Relaxed structures from a DFT study of P on O's site in MgO (Fm-3m)

They can include metastable forms and reference structures, such as a clean host or a free molecule. Learned potentials proposed many of the starting structures, and made any amorphous part.

A periodic cell (80 Mg, 79 O and 1 P atoms, charge +4, net moment 1 μB), relaxed in HSE06:
160
Lattice="4.2038 8.4076 -8.4076 8.4076 8.4076 4.2038 8.4076 -8.4076 4.2038" pbc="T T T"
Mg 4.207 6.303 -6.306
O 6.309 6.298 -6.321
Mg 6.31 8.41 -6.318
Mg 8.399 10.465 -6.284
O 6.322 4.176 -4.261
Mg 8.434 4.2 -4.256
O 4.186 6.314 -4.253
Mg 6.31 6.294 -4.286
O 6.309 8.419 -4.253
O 8.427 2.091 -4.217
O 12.586 2.094 -4.208
O 2.125 4.216 -4.181
Mg 4.221 4.214 -4.242
O 10.498 4.213 -4.192
Mg 12.58 4.209 -4.191
O 8.414 6.308 -4.229
Mg 10.507 6.312 -4.21
O 12.577 6.305 -4.19
Mg 8.42 8.409 -4.244
O 10.488 8.405 -4.181
Mg 12.58 8.41 -4.202
O 8.404 10.503 -4.195
Mg 10.503 10.498 -4.195
O 12.593 10.513 -4.204
O 10.509 12.643 -4.242
Mg 12.607 12.585 -4.184
O 12.603 14.716 -4.174
Mg 12.626 0.011 -4.148
Mg 10.508 2.159 -4.135
Mg 6.411 4.005 -2.303
O 6.33 6.329 -2.261
Mg 6.308 8.398 -2.283
Mg 8.402 6.307 -2.207
O 8.415 -0.014 -2.104
Mg 10.507 0.006 -2.071
O 12.61 0.008 -2.102
O 2.118 2.121 -2.104
Mg 4.224 2.073 -2.096
O 6.321 2.054 -2.131
Mg 8.432 2.054 -2.097
O 10.504 2.113 -2.078
Mg 12.603 2.113 -2.09
O 14.71 2.112 -2.109
O 8.396 4.222 -2.08
Mg 10.499 4.217 -2.077
O 12.586 4.207 -2.084
Mg 14.66 4.199 -2.075
Mg 12.599 6.306 -2.096
O 14.683 6.305 -2.1
Mg 16.704 6.304 -2.114
Mg 10.537 8.411 -2.113
O 12.6 8.411 -2.093
Mg 14.667 8.403 -2.106
Mg 8.405 10.534 -2.116
O 10.498 10.509 -2.084
Mg 12.61 10.509 -2.109
O 14.725 10.487 -2.127
Mg 10.508 12.606 -2.099
O 12.608 12.604 -2.111
Mg 14.719 12.598 -2.129
O 4.321 4.324 -1.988
O 10.459 6.319 -2.047
O 8.361 8.391 -2.009
Mg 5.571 5.592 -0.736
Mg 12.603 0.029 -0.054
O 16.855 6.311 -0.052
Mg 14.728 10.464 -0.054
Mg 6.308 -2.088 -0.004
O 8.399 -2.098 -0.009
Mg 10.458 -2.096 -0.042
O 2.087 -0.011 -0.01
Mg 4.212 -0.017 0.004
O 6.304 -0.011 -0.006
Mg 8.397 -0.011 0.001
O 10.518 -0.002 0.013
Mg 6.302 2.035 -0.002
Mg 2.054 2.063 0.007
O 4.177 2.056 0
O 8.412 2.073 0.006
Mg 10.513 2.095 0.012
O 12.614 2.102 0.014
Mg 14.715 2.115 -0.021
O 6.326 4.077 0.022
Mg 8.4 4.093 0.014
O 10.469 4.239 0.02
Mg 12.617 4.195 0.013
O 14.722 4.196 0.003
Mg 16.819 4.206 -0.006
Mg 10.634 6.306 0.018
O 12.634 6.301 0.006
Mg 14.708 6.301 -0.001
O 10.573 8.414 0.019
Mg 12.645 8.413 0.005
O 14.733 8.396 -0.028
Mg 16.801 8.398 0.026
Mg 8.668 8.618 -0.005
O 12.636 10.536 0.017
Mg 10.582 10.573 0.006
Mg 4 4.008 0.1
Mg 18.917 6.301 0.117
O 18.924 8.402 0.058
O 8.291 6.434 0.162
P 6.853 7.003 0.545
Mg 12.401 -2.004 1.897
O 6.467 6.434 1.982
Mg 6.307 -4.163 2.106
O 8.396 -4.193 2.103
Mg 10.472 -4.189 2.11
Mg 4.218 -2.1 2.089
O 6.301 -2.096 2.103
Mg 8.375 -2.093 2.095
O 10.452 -2.092 2.081
O 4.2 -0.007 2.095
Mg 6.301 -0.012 2.1
O 8.386 0 2.106
Mg 10.439 0.023 2.09
O 12.652 -0.02 2.14
O 6.296 2.075 2.111
Mg 8.4 2.076 2.114
O 10.512 2.095 2.11
Mg 12.62 2.094 2.107
Mg 6.31 4.093 2.096
O 4.22 4.222 2.089
O 8.398 4.23 2.098
Mg 10.538 4.175 2.107
O 12.624 4.189 2.106
Mg 14.719 4.229 2.086
O 16.819 4.206 2.097
O 10.547 6.311 2.102
Mg 12.645 6.303 2.112
O 14.726 6.306 2.083
Mg 16.802 6.305 2.104
O 18.908 6.299 2.114
O 8.389 8.406 2.079
Mg 10.574 8.422 2.129
O 12.629 8.405 2.1
Mg 14.722 8.387 2.098
O 14.723 2.044 2.154
Mg 8.606 6.255 2.297
O 10.449 -4.228 4.209
Mg 10.417 -2.114 4.199
O 12.448 -2.081 4.22
O 10.453 0.004 4.2
Mg 12.426 -0.012 4.198
O 12.667 2.04 4.201
Mg 10.481 2.107 4.199
O 16.795 2.132 4.217
Mg 14.715 2.291 4.199
O 10.513 4.197 4.192
Mg 12.609 4.226 4.195
O 14.715 4.249 4.193
Mg 16.824 4.244 4.202
Mg 10.559 6.301 4.245
O 12.617 6.307 4.199
O 12.701 -0.022 6.251
Mg 12.604 2.116 6.287
O 14.724 2.126 6.273
Mg 16.829 2.158 6.325
O 12.621 4.195 6.281
Mg 14.705 0.206 6.561

A periodic cell (80 Mg, 79 O and 1 P atoms, charge +5), relaxed in HSE06:
160
Lattice="4.2038 8.4076 -8.4076 8.4076 8.4076 4.2038 8.4076 -8.4076 4.2038" pbc="T T T"
O 8.414 4.204 -6.299
Mg 4.214 6.244 -6.315
O 6.311 6.295 -6.291
Mg 6.381 8.324 -6.287
O 8.413 8.403 -6.292
Mg 10.515 2.101 -4.353
Mg 8.348 4.201 -4.262
Mg 10.518 6.371 -4.266
O 8.465 2.12 -4.156
Mg 4.196 4.186 -4.208
O 6.305 4.197 -4.198
O 10.531 4.194 -4.23
O 4.2 6.255 -4.197
Mg 6.306 6.272 -4.198
O 8.417 6.301 -4.186
O 12.601 6.27 -4.163
Mg 8.437 8.404 -4.2
O 10.526 8.414 -4.211
Mg 12.614 8.428 -4.198
O 6.251 8.455 -4.214
O 8.448 10.51 -4.201
Mg 10.513 10.517 -4.188
O 12.615 10.516 -4.199
O 10.529 12.613 -4.217
Mg 12.607 12.608 -4.186
Mg 12.927 1.77 -2.489
Mg 10.256 4.465 -2.353
Mg 10.515 -0.135 -2.102
O 8.45 0.04 -2.083
O 12.606 -0.046 -2.073
O 2.1 2.11 -2.12
Mg 4.201 2.115 -2.119
O 6.272 2.106 -2.103
Mg 8.259 2.102 -2.11
O 14.741 2.106 -2.067
O 4.183 4.202 -2.087
Mg 6.253 4.213 -2.113
O 8.377 4.192 -2.089
Mg 14.836 4.205 -2.092
O 6.283 6.319 -2.107
O 10.525 6.344 -2.09
O 14.673 6.269 -2.069
Mg 8.336 6.376 -2.102
Mg 12.616 6.463 -2.104
O 8.39 8.424 -2.115
O 12.618 8.448 -2.101
Mg 14.727 8.437 -2.091
O 16.823 8.404 -2.082
Mg 10.505 8.462 -2.113
Mg 8.437 10.512 -2.092
O 10.511 10.519 -2.107
Mg 12.609 10.526 -2.095
O 14.727 10.513 -2.083
Mg 10.52 12.599 -2.101
O 12.617 12.603 -2.105
Mg 14.705 12.603 -2.096
O 10.719 2.254 -1.901
O 12.461 4.014 -1.897
P 11.679 3.044 -0.93
O 10.703 4.01 -0.156
Mg 2.184 2.114 -0.101
Mg 10.496 -2.162 0.005
Mg 6.288 -2.113 0.002
O 8.396 -2.112 -0.017
Mg 12.614 -0.194 0.009
Mg 8.303 -0.094 -0.014
O 2.071 0.017 0.016
Mg 4.198 0.012 0.016
O 6.282 -0.011 -0.01
O 10.535 -0.045 -0.007
O 4.196 2.107 0.008
Mg 6.25 2.096 0.003
O 8.32 2.109 -0.017
Mg 14.894 2.096 0.01
Mg 4.206 4.213 0
O 6.27 4.213 -0.004
Mg 8.258 4.209 -0.007
O 14.752 4.182 -0.002
Mg 16.873 4.218 0.013
Mg 6.279 6.318 -0.004
O 8.446 6.265 -0.028
O 16.841 6.323 0.006
Mg 18.929 6.285 -0.013
O 12.599 6.406 -0.009
Mg 14.815 6.419 -0.006
Mg 10.502 6.462 -0.004
Mg 8.392 8.428 -0.018
O 10.5 8.448 -0.01
O 14.737 8.438 0.011
Mg 16.846 8.432 0.007
O 18.951 8.449 0.04
Mg 12.617 8.477 0.007
Mg 10.512 10.526 -0.014
O 12.611 10.522 0
Mg 14.695 10.519 -0.008
O 10.504 12.604 -0.004
Mg 10.124 1.771 0.32
Mg 12.938 4.604 0.322
O 14.649 2.117 2.046
O 8.452 4.181 2.047
Mg 6.302 -4.195 2.061
O 8.406 -4.2 2.067
Mg 10.514 -4.206 2.075
Mg 4.213 -2.11 2.106
O 6.315 -2.096 2.095
Mg 8.407 -2.104 2.082
O 10.5 -2.119 2.118
Mg 12.601 -2.135 2.12
Mg 6.299 0.003 2.097
O 8.43 0.017 2.079
O 12.586 0.048 2.053
Mg 14.69 0.013 2.096
Mg 4.246 2.096 2.101
O 6.297 2.104 2.102
O 10.534 2.105 2.137
O 4.222 4.209 2.112
Mg 6.292 4.213 2.105
O 12.599 4.181 2.135
O 16.821 4.199 2.097
O 6.321 6.308 2.094
Mg 8.413 6.283 2.069
O 10.526 6.27 2.057
O 14.69 6.295 2.074
Mg 16.823 6.286 2.098
O 18.924 6.278 2.098
O 8.41 8.388 2.066
Mg 10.503 8.434 2.087
O 12.593 8.431 2.115
Mg 14.687 8.418 2.1
Mg 10.518 -0.087 2.189
Mg 8.31 2.112 2.19
Mg 10.508 4.203 2.225
Mg 14.79 4.193 2.177
Mg 12.594 6.413 2.193
Mg 12.608 2.095 2.285
O 8.399 -6.297 4.113
Mg 8.412 -4.197 4.055
Mg 8.402 8.308 4.09
Mg 10.502 -2.12 4.231
O 12.591 -2.097 4.211
O 10.508 -0.013 4.227
Mg 12.609 -0.015 4.239
O 14.702 -0.002 4.183
O 12.606 2.096 4.246
Mg 14.717 2.095 4.217
O 16.797 2.104 4.179
O 10.513 4.201 4.225
O 14.705 4.201 4.2
Mg 16.825 4.197 4.198
O 8.418 6.286 4.183
Mg 10.506 6.299 4.224
O 12.596 6.313 4.216
O 10.461 -4.224 4.257
Mg 10.495 2.094 4.262
Mg 12.612 4.214 4.253
Mg 16.826 2.094 6.239
Mg 12.635 -2.091 6.308
Mg 14.714 -0.012 6.276
Mg 12.608 2.099 6.305
O 14.716 2.097 6.274

A periodic cell (80 Mg, 79 O and 1 P atoms, charge -1), relaxed in HSE06:
160
Lattice="4.2038 8.4076 -8.4076 8.4076 8.4076 4.2038 8.4076 -8.4076 4.2038" pbc="T T T"
O 8.422 4.2 -6.296
Mg 8.428 6.306 -6.273
Mg 6.293 8.397 -6.315
O 8.422 8.411 -6.296
O 6.391 6.306 -6.216
Mg 4.201 6.306 -6.14
O 8.385 2.125 -4.203
Mg 10.482 2.125 -4.204
Mg 4.2 4.176 -4.181
O 6.306 4.202 -4.186
Mg 8.4 4.206 -4.202
O 10.509 4.211 -4.2
O 4.198 6.306 -4.157
Mg 6.328 6.306 -4.179
O 8.43 6.306 -4.175
Mg 10.513 6.306 -4.194
O 6.306 8.409 -4.186
Mg 8.4 8.405 -4.202
O 10.509 8.4 -4.2
O 8.385 10.487 -4.203
Mg 10.482 10.486 -4.204
O 10.422 12.524 -4.205
Mg 6.306 0.005 -2.102
O 8.389 0.002 -2.101
Mg 10.519 -0.011 -2.114
O 2.107 2.117 -2.105
Mg 4.204 2.095 -2.097
O 6.306 2.102 -2.102
Mg 8.408 2.095 -2.106
O 10.504 2.117 -2.098
Mg 12.611 2.125 -2.074
O 14.717 2.117 -2.097
O 4.201 4.202 -2.099
Mg 6.306 4.199 -2.102
O 8.41 4.202 -2.105
Mg 10.511 4.203 -2.101
O 12.615 4.211 -2.102
Mg 14.714 4.203 -2.104
O 6.306 6.306 -2.102
Mg 8.415 6.306 -2.102
O 10.523 6.306 -2.103
Mg 12.621 6.306 -2.105
O 14.712 6.306 -2.115
O 8.41 8.409 -2.104
Mg 10.511 8.408 -2.101
O 12.615 8.4 -2.102
Mg 14.714 8.408 -2.104
Mg 8.408 10.516 -2.106
O 10.504 10.494 -2.098
Mg 12.611 10.486 -2.074
O 14.717 10.494 -2.097
Mg 10.519 12.622 -2.114
Mg 14.701 12.622 -2.111
O 12.61 0.087 -2.015
O 12.61 12.524 -2.015
O 10.5 -4.207 0.015
Mg 6.306 -2.102 0.008
O 8.379 -2.102 0.023
Mg 10.477 -2.102 0.021
Mg 4.227 0.028 0.004
O 6.308 0.002 0.002
Mg 8.406 -0.002 -0.008
O 10.5 0.003 0.015
Mg 12.608 0.028 0.023
O 2.189 0.087 0.002
Mg 2.129 2.125 0
O 4.227 2.125 -0.001
Mg 6.31 2.108 0
O 8.407 2.079 -0.023
Mg 10.509 2.102 0
O 12.612 2.124 0.023
Mg 14.709 2.095 0
Mg 4.212 4.206 -0.001
O 6.305 4.202 -0.018
Mg 8.411 4.176 -0.023
O 10.519 4.2 -0.015
Mg 12.613 4.206 0.008
O 14.711 4.202 -0.002
Mg 16.792 4.176 -0.004
Mg 6.283 6.306 -0.025
O 8.413 6.306 -0.047
Mg 10.542 6.306 -0.02
O 12.64 6.306 -0.023
Mg 14.713 6.306 -0.007
O 16.769 6.306 -0.006
Mg 18.751 6.306 -0.002
Mg 8.411 8.435 -0.023
O 10.519 8.411 -0.015
Mg 12.613 8.405 0.008
O 14.711 8.41 -0.002
Mg 16.792 8.435 -0.004
O 18.83 8.495 -0.002
Mg 10.509 10.509 0
O 12.612 10.487 0.023
Mg 14.709 10.516 0
Mg 8.41 6.306 1.936
O 8.409 4.117 2.014
O 6.22 6.306 2.012
O 10.599 6.306 2.016
O 8.409 8.495 2.015
Mg 6.305 -4.204 2.104
O 8.404 -4.197 2.102
Mg 10.508 -4.204 2.101
O 6.307 -2.102 2.115
Mg 8.398 -2.102 2.105
O 10.496 -2.102 2.103
Mg 12.604 -2.102 2.102
Mg 6.305 0.001 2.104
O 8.403 -0.007 2.102
Mg 10.508 0.001 2.101
O 12.609 0.002 2.104
Mg 14.713 0.005 2.102
Mg 4.204 2.102 2.102
O 6.302 2.086 2.097
Mg 8.408 2.079 2.074
O 10.515 2.086 2.098
Mg 12.611 2.108 2.106
O 14.713 2.102 2.102
Mg 6.318 4.214 2.112
Mg 10.499 4.215 2.114
O 12.63 4.202 2.101
Mg 14.713 4.199 2.102
O 16.797 4.202 2.102
Mg 12.636 6.306 2.08
O 14.713 6.306 2.102
Mg 16.79 6.306 2.124
Mg 10.499 8.397 2.114
O 12.63 8.409 2.101
O 18.827 6.306 2.187
Mg 8.407 -8.241 4.204
O 8.408 -6.258 4.204
Mg 8.408 -4.198 4.204
O 10.509 -4.197 4.2
O 8.408 -2.102 4.204
Mg 10.506 -2.102 4.194
O 12.589 -2.102 4.175
Mg 8.408 -0.006 4.204
O 10.51 -0.007 4.2
Mg 12.619 -0.002 4.202
O 14.713 0.002 4.185
O 8.408 2.054 4.204
Mg 10.537 2.079 4.204
O 12.634 2.079 4.203
Mg 14.718 2.095 4.204
O 16.814 2.125 4.181
Mg 8.408 4.037 4.204
O 10.597 4.117 4.205
Mg 12.634 4.176 4.208
O 14.716 4.202 4.206
Mg 16.814 4.206 4.196
P 8.408 6.306 4.204
Mg 10.676 6.306 4.206
O 12.658 6.306 4.21
O 12.596 -4.207 6.296
Mg 12.591 -2.102 6.273
O 12.597 0.003 6.296
Mg 14.726 -0.011 6.316
Mg 12.611 2.102 6.306
O 14.71 2.118 6.3
Mg 16.815 2.125 6.278

A periodic cell (80 Mg, 79 O and 1 P atoms, charge +5), relaxed in HSE06:
160
Lattice="4.2038 8.4076 -8.4076 8.4076 8.4076 4.2038 8.4076 -8.4076 4.2038" pbc="T T T"
Mg 4.2 6.289 -6.272
O 6.292 6.298 -6.319
Mg 6.302 8.404 -6.312
Mg 6.299 6.288 -4.26
O 6.305 8.407 -4.253
Mg 8.416 8.409 -4.268
O 10.513 12.64 -4.252
O 8.431 2.077 -4.227
O 2.106 4.207 -4.194
Mg 4.214 4.207 -4.213
O 6.314 4.189 -4.223
Mg 8.404 4.203 -4.231
O 10.492 4.216 -4.19
Mg 12.593 4.218 -4.198
O 4.205 6.301 -4.207
O 8.398 6.302 -4.232
Mg 10.507 6.302 -4.229
O 12.585 6.297 -4.197
O 10.499 8.394 -4.215
O 8.402 10.515 -4.233
Mg 10.5 10.481 -4.216
O 12.588 10.496 -4.204
O 12.583 14.716 -4.184
Mg 12.599 -0.007 -4.062
Mg 10.509 2.194 -4.097
Mg 12.595 12.538 -4.148
Mg 6.302 8.407 -2.292
Mg 6.316 4.089 -2.2
Mg 8.402 6.299 -2.232
Mg 10.6 8.39 -2.196
Mg 8.393 10.589 -2.196
O 8.403 -0.016 -2.09
O 12.601 -0.002 -2.077
O 2.053 2.054 -2.128
Mg 4.223 2.084 -2.107
O 6.317 2.072 -2.122
Mg 8.407 2.068 -2.094
O 10.5 2.114 -2.073
Mg 12.604 2.107 -2.079
O 14.698 2.098 -2.129
O 4.22 4.207 -2.081
O 8.384 4.233 -2.064
Mg 10.497 4.22 -2.076
O 12.589 4.194 -2.101
Mg 14.682 4.186 -2.111
O 6.311 6.321 -2.142
O 10.458 6.321 -2.053
Mg 12.618 6.289 -2.112
O 14.689 6.293 -2.118
Mg 16.685 6.297 -2.119
O 8.376 8.397 -2.143
O 12.613 8.398 -2.109
Mg 14.665 8.406 -2.108
O 10.48 10.485 -2.086
Mg 12.611 10.499 -2.104
O 14.701 10.507 -2.123
Mg 16.733 10.586 -2.127
Mg 10.503 12.606 -2.089
O 12.595 12.598 -2.102
Mg 14.697 12.612 -2.113
Mg 10.492 0.001 -2.042
Mg 5.972 5.898 -0.33
Mg 8.786 8.731 -0.327
O 2.038 -0.025 -0.055
O 16.857 6.319 -0.06
Mg 6.307 -2.092 -0.003
O 8.406 -2.102 -0.003
Mg 10.492 -2.103 -0.001
Mg 4.215 -0.017 0.001
O 6.299 -0.02 -0.007
Mg 8.398 -0.024 0.007
O 10.52 -0.009 0.018
Mg 12.601 -0.001 -0.02
Mg 6.293 2.025 -0.014
Mg 2.064 2.07 -0.014
O 4.174 2.064 -0.018
O 8.41 2.055 0.003
Mg 10.518 2.074 0.011
O 12.616 2.097 0.014
Mg 14.709 2.11 -0.042
Mg 8.408 4.04 -0.003
Mg 4.095 4.083 -0.001
O 6.311 4.096 0.002
O 10.464 4.237 0.021
Mg 12.631 4.184 -0.003
O 14.726 4.192 -0.015
Mg 16.815 4.214 -0.034
Mg 10.652 6.293 0
O 12.64 6.289 -0.003
Mg 14.704 6.289 -0.007
O 10.59 8.393 0.01
Mg 12.661 8.406 -0.01
O 14.714 8.396 -0.015
O 12.628 10.514 0.003
Mg 14.712 10.491 -0.023
Mg 10.607 10.596 0.007
Mg 18.906 6.291 0.142
O 8.206 6.492 0.149
Mg 16.726 8.388 0.094
O 18.918 8.391 0.084
P 7.229 7.458 0.923
O 6.449 6.488 1.89
O 8.19 8.248 1.894
Mg 12.527 -2.098 2.02
O 8.393 -4.183 2.098
Mg 10.494 -4.191 2.099
Mg 6.288 -4.149 2.105
Mg 4.205 -2.101 2.089
O 6.293 -2.101 2.098
Mg 8.39 -2.097 2.094
O 10.497 -2.104 2.1
O 4.183 -0.011 2.077
Mg 6.301 -0.024 2.088
O 8.399 -0.017 2.1
Mg 10.473 -0.01 2.085
Mg 8.405 2.04 2.106
O 14.731 2.047 2.144
Mg 4.183 2.065 2.084
O 6.292 2.054 2.095
O 10.52 2.079 2.108
Mg 12.627 2.082 2.101
Mg 6.295 4.039 2.097
Mg 10.574 4.127 2.095
O 4.237 4.233 2.062
O 8.385 4.158 2.083
O 12.627 4.184 2.1
Mg 14.717 4.23 2.077
O 16.818 4.214 2.079
O 10.533 6.31 2.082
Mg 12.657 6.289 2.106
O 14.727 6.3 2.08
Mg 16.803 6.3 2.122
O 18.912 6.295 2.13
Mg 10.651 8.4 2.103
O 12.638 8.396 2.096
Mg 14.709 8.387 2.112
O 12.669 -0.023 2.151
Mg 8.654 6.037 2.346
O 8.367 -6.355 4.157
O 10.477 -4.229 4.191
Mg 10.445 -2.123 4.184
O 12.566 -2.087 4.199
Mg 8.397 -0.015 4.181
O 10.462 -0.007 4.194
Mg 12.424 -0.001 4.187
O 12.659 2.047 4.207
Mg 10.473 2.098 4.193
O 16.783 2.139 4.204
Mg 14.704 2.289 4.188
O 10.493 4.201 4.179
Mg 12.604 4.23 4.192
O 14.71 4.247 4.19
Mg 16.822 4.257 4.192
O 12.605 6.306 4.191
Mg 10.562 6.301 4.255
O 12.577 -0.012 6.264
O 14.712 2.141 6.27
Mg 16.803 2.23 6.299
O 12.599 4.208 6.284
Mg 14.391 0.325 6.687

The perfect supercell (80 Mg and 80 O atoms), relaxed in DD-r2SCAN:
160
Lattice="4.2038 8.4076 -8.4076 8.4076 8.4076 4.2038 8.4076 -8.4076 4.2038" pbc="T T T"
Mg 4.204 6.306 -6.306
O 6.306 6.306 -6.306
Mg 6.306 8.408 -6.306
O 8.408 2.102 -4.204
Mg 10.509 2.102 -4.204
O 2.102 4.204 -4.204
Mg 4.204 4.204 -4.204
O 6.306 4.204 -4.204
Mg 8.408 4.204 -4.204
O 10.509 4.204 -4.204
O 4.204 6.306 -4.204
Mg 6.306 6.306 -4.204
O 8.408 6.306 -4.204
Mg 10.509 6.306 -4.204
O 6.306 8.408 -4.204
Mg 8.408 8.408 -4.204
O 10.509 8.408 -4.204
O 8.408 10.509 -4.204
Mg 10.509 10.509 -4.204
O 10.509 12.611 -4.204
Mg 6.306 0 -2.102
O 8.408 0 -2.102
Mg 10.509 0 -2.102
O 12.611 0 -2.102
O 2.102 2.102 -2.102
Mg 4.204 2.102 -2.102
O 6.306 2.102 -2.102
Mg 8.408 2.102 -2.102
O 10.509 2.102 -2.102
Mg 12.611 2.102 -2.102
O 14.713 2.102 -2.102
O 4.204 4.204 -2.102
Mg 6.306 4.204 -2.102
O 8.408 4.204 -2.102
Mg 10.509 4.204 -2.102
O 12.611 4.204 -2.102
Mg 14.713 4.204 -2.102
O 6.306 6.306 -2.102
Mg 8.408 6.306 -2.102
O 10.509 6.306 -2.102
Mg 12.611 6.306 -2.102
O 14.713 6.306 -2.102
Mg 6.306 8.408 -2.102
O 8.408 8.408 -2.102
Mg 10.509 8.408 -2.102
O 12.611 8.408 -2.102
Mg 14.713 8.408 -2.102
Mg 8.408 10.509 -2.102
O 10.509 10.509 -2.102
Mg 12.611 10.509 -2.102
O 14.713 10.509 -2.102
Mg 10.509 12.611 -2.102
O 12.611 12.611 -2.102
Mg 14.713 12.611 -2.102
Mg 6.306 -2.102 0
O 8.408 -2.102 0
Mg 10.509 -2.102 0
Mg 0 0 0
O 2.102 0 0
Mg 4.204 0 0
O 6.306 0 0
Mg 8.408 0 0
O 10.509 0 0
Mg 12.611 0 0
Mg 2.102 2.102 0
O 4.204 2.102 0
Mg 6.306 2.102 0
O 8.408 2.102 0
Mg 10.509 2.102 0
O 12.611 2.102 0
Mg 14.713 2.102 0
Mg 4.204 4.204 0
O 6.306 4.204 0
Mg 8.408 4.204 0
O 10.509 4.204 0
Mg 12.611 4.204 0
O 14.713 4.204 0
Mg 16.815 4.204 0
Mg 6.306 6.306 0
O 8.408 6.306 0
Mg 10.509 6.306 0
O 12.611 6.306 0
Mg 14.713 6.306 0
O 16.815 6.306 0
Mg 18.917 6.306 0
Mg 8.408 8.408 0
O 10.509 8.408 0
Mg 12.611 8.408 0
O 14.713 8.408 0
Mg 16.815 8.408 0
O 18.917 8.408 0
Mg 10.509 10.509 0
O 12.611 10.509 0
Mg 14.713 10.509 0
O 4.204 -4.204 2.102
Mg 6.306 -4.204 2.102
O 8.408 -4.204 2.102
Mg 10.509 -4.204 2.102
Mg 4.204 -2.102 2.102
O 6.306 -2.102 2.102
Mg 8.408 -2.102 2.102
O 10.509 -2.102 2.102
Mg 12.611 -2.102 2.102
O 4.204 0 2.102
Mg 6.306 0 2.102
O 8.408 0 2.102
Mg 10.509 0 2.102
O 12.611 0 2.102
Mg 4.204 2.102 2.102
O 6.306 2.102 2.102
Mg 8.408 2.102 2.102
O 10.509 2.102 2.102
Mg 12.611 2.102 2.102
O 14.713 2.102 2.102
O 4.204 4.204 2.102
Mg 6.306 4.204 2.102
O 8.408 4.204 2.102
Mg 10.509 4.204 2.102
O 12.611 4.204 2.102
Mg 14.713 4.204 2.102
O 16.815 4.204 2.102
O 6.306 6.306 2.102
Mg 8.408 6.306 2.102
O 10.509 6.306 2.102
Mg 12.611 6.306 2.102
O 14.713 6.306 2.102
Mg 16.815 6.306 2.102
O 18.917 6.306 2.102
O 8.408 8.408 2.102
Mg 10.509 8.408 2.102
O 12.611 8.408 2.102
O 8.408 -6.306 4.204
Mg 8.408 -4.204 4.204
O 10.509 -4.204 4.204
O 8.408 -2.102 4.204
Mg 10.509 -2.102 4.204
O 12.611 -2.102 4.204
Mg 8.408 0 4.204
O 10.509 0 4.204
Mg 12.611 0 4.204
O 14.713 0 4.204
O 8.408 2.102 4.204
Mg 10.509 2.102 4.204
O 12.611 2.102 4.204
Mg 14.713 2.102 4.204
O 16.815 2.102 4.204
Mg 8.408 4.204 4.204
O 10.509 4.204 4.204
Mg 12.611 4.204 4.204
O 14.713 4.204 4.204
Mg 16.815 4.204 4.204
O 8.408 6.306 4.204
Mg 10.509 6.306 4.204
O 12.611 6.306 4.204
Mg 12.611 -2.102 6.306
O 12.611 0 6.306
Mg 14.713 0 6.306
Mg 12.611 2.102 6.306
O 14.713 2.102 6.306
Mg 16.815 2.102 6.306
